Relaxed point defects in CaAlB3O7 (Cmme)

Each is one defect in a periodic cell, named by the atoms that it adds and removes. Nearby atoms may have rearranged, and its site needn't be the most stable one. Unless it was free, the lattice is the bulk crystal's, which may come from another functional.

One interstitial H atom (Al4B12Ca4HO28, net moment 1 μB), relaxed in r2SCAN with the lattice free:
49
Lattice="7.9756 0 -0.0114 3.9815 5.8626 4.3673 15.9512 -11.7252 -0.0229" pbc="T T T"
Al 11.966 -5.861 -0.013
Al 15.954 -5.861 -0.019
Ca 6.018 -2.93 0.01
Al 3.99 0.002 -0.001
Al 7.978 0.002 -0.007
Ca 13.906 -8.792 0.057
O 19.933 -10.184 0.955
O 19.934 -7.401 0.955
O 15.932 -4.326 0.962
O 7.956 -1.533 0.974
O 14.783 -6.73 1.296
O 17.119 -6.706 1.294
O 10.803 -4.998 1.3
O 13.136 -5.024 1.296
O 10.803 -0.861 1.3
O 5.16 -0.835 1.307
O 9.144 0.847 1.306
O 6.808 0.871 1.307
O 15.965 -8.792 1.423
O 12.035 -2.93 1.422
B 15.961 -7.462 1.983
B 11.984 -4.261 1.989
B 11.984 -1.599 1.989
B 7.985 1.603 1.995
B 21.932 -5.876 2.159
B 17.944 -5.847 2.165
H 17.944 -2.93 2.165
B 5.981 0.017 2.182
B 9.969 -0.013 2.176
B 19.928 -7.462 2.347
B 15.929 -4.261 2.352
B 15.929 -1.599 2.352
B 11.952 1.603 2.358
O 15.879 -2.93 2.919
O 11.948 2.933 2.918
O 18.77 -6.706 3.036
O 21.105 -6.73 3.034
O 17.11 -4.998 3.041
O 22.753 -5.024 3.034
O 17.11 -0.861 3.041
O 14.778 -0.836 3.046
O 10.794 0.847 3.047
O 13.13 0.871 3.046
O 19.957 -4.326 3.367
O 11.982 -1.533 3.379
O 7.98 1.541 3.386
O 7.98 4.324 3.386
Ca 21.897 -2.93 4.331
Ca 14.006 2.933 4.284
